Relaxed crystal structures

Sr4Nb2O9 (P-3c1), relaxed in r2SCAN:
{"group": "P-3c1", "cell": {"a": 5.906, "c": 15.146}, "sites": [["Sr", "4d", "1/3", "2/3", 0.0293], ["Sr", "4d", "1/3", "2/3", 0.3006], ["Nb", "4c", 0, 0, 0.1482], ["O", "6f", 0.2489, 0, 0.25], ["O", "12g", 0.0452, 0.3109, 0.9082]]}

Ba4Nb2O9 (P-3c1), relaxed in r2SCAN:
{"group": "P-3c1", "cell": {"a": 6.197, "c": 15.563}, "sites": [["Ba", "4d", "1/3", "2/3", 0.0329], ["Ba", "4d", "1/3", "2/3", 0.2928], ["Nb", "4c", 0, 0, 0.1505], ["O", "6f", 0.2361, 0, 0.25], ["O", "12g", 0.0444, 0.2976, 0.9041]]}

Ba4Ta2O9 (P-3c1), relaxed in r2SCAN:
{"group": "P-3c1", "cell": {"a": 6.198, "c": 15.594}, "sites": [["Ba", "4d", "1/3", "2/3", 0.0322], ["Ba", "4d", "1/3", "2/3", 0.2932], ["Ta", "4c", 0, 0, 0.1513], ["O", "6f", 0.235, 0, 0.25], ["O", "12g", 0.0426, 0.2969, 0.9037]]}

Ca4Nb2O9 (P-3c1), relaxed in r2SCAN:
{"group": "P-3c1", "cell": {"a": 5.623, "c": 14.709}, "sites": [["Ca", "4d", "1/3", "2/3", 0.0249], ["Ca", "4d", "1/3", "2/3", 0.3046], ["Nb", "4c", 0, 0, 0.1459], ["O", "6f", 0.2629, 0, 0.25], ["O", "12g", 0.0408, 0.3238, 0.9111]]}
